Relaxed surfaces of TiGeTe (P4/nmm)

Miller indices refer to the conventional cell with roughly a = 3.7 Å, c = 8.6 Å. A slab's termination, or an adsorbate's site, needn't be the most stable one. Unless it was free, the lattice is the bulk crystal's, which may come from another functional.

A (001) slab (2 Ge, 2 Te and 2 Ti atoms), relaxed in r2SCAN:
6
Lattice="3.6332 0 0 0 3.6332 0 0 0 21.2995" pbc="T T F"
Te 2.725 2.725 7.335
Ti 0.908 0.908 8.611
Ge 2.725 0.908 10.65
Ge 0.908 2.725 10.65
Ti 2.725 2.725 12.688
Te 0.908 0.908 13.965

A (001) slab with F added as an adsorbate (1 F, 8 Ge, 8 Te and 8 Ti atoms), relaxed in r2SCAN with the first 16 atoms held:
25
Lattice="7.2664 0 0 0 7.2664 0 0 0 21.2995" pbc="T T F"
Te 2.725 2.725 6.085
Te 6.358 2.725 6.085
Te 2.725 6.358 6.085
Te 6.358 6.358 6.085
Ti 0.908 0.908 7.361
Ti 4.542 0.908 7.361
Ti 0.908 4.542 7.361
Ti 4.542 4.542 7.361
Ge 2.725 0.908 9.4
Ge 6.358 0.908 9.4
Ge 0.908 2.725 9.4
Ge 4.542 2.725 9.4
Ge 2.725 4.542 9.4
Ge 6.358 4.542 9.4
Ge 0.908 6.358 9.4
Ge 4.542 6.358 9.4
Ti 2.725 6.358 11.417
Ti 2.725 2.725 11.465
Ti 6.358 6.358 11.465
Ti 6.358 2.725 11.59
Te 0.987 0.83 12.696
Te 4.463 0.83 12.696
Te 0.987 4.62 12.696
Te 4.463 4.62 12.696
F 6.358 2.725 13.507
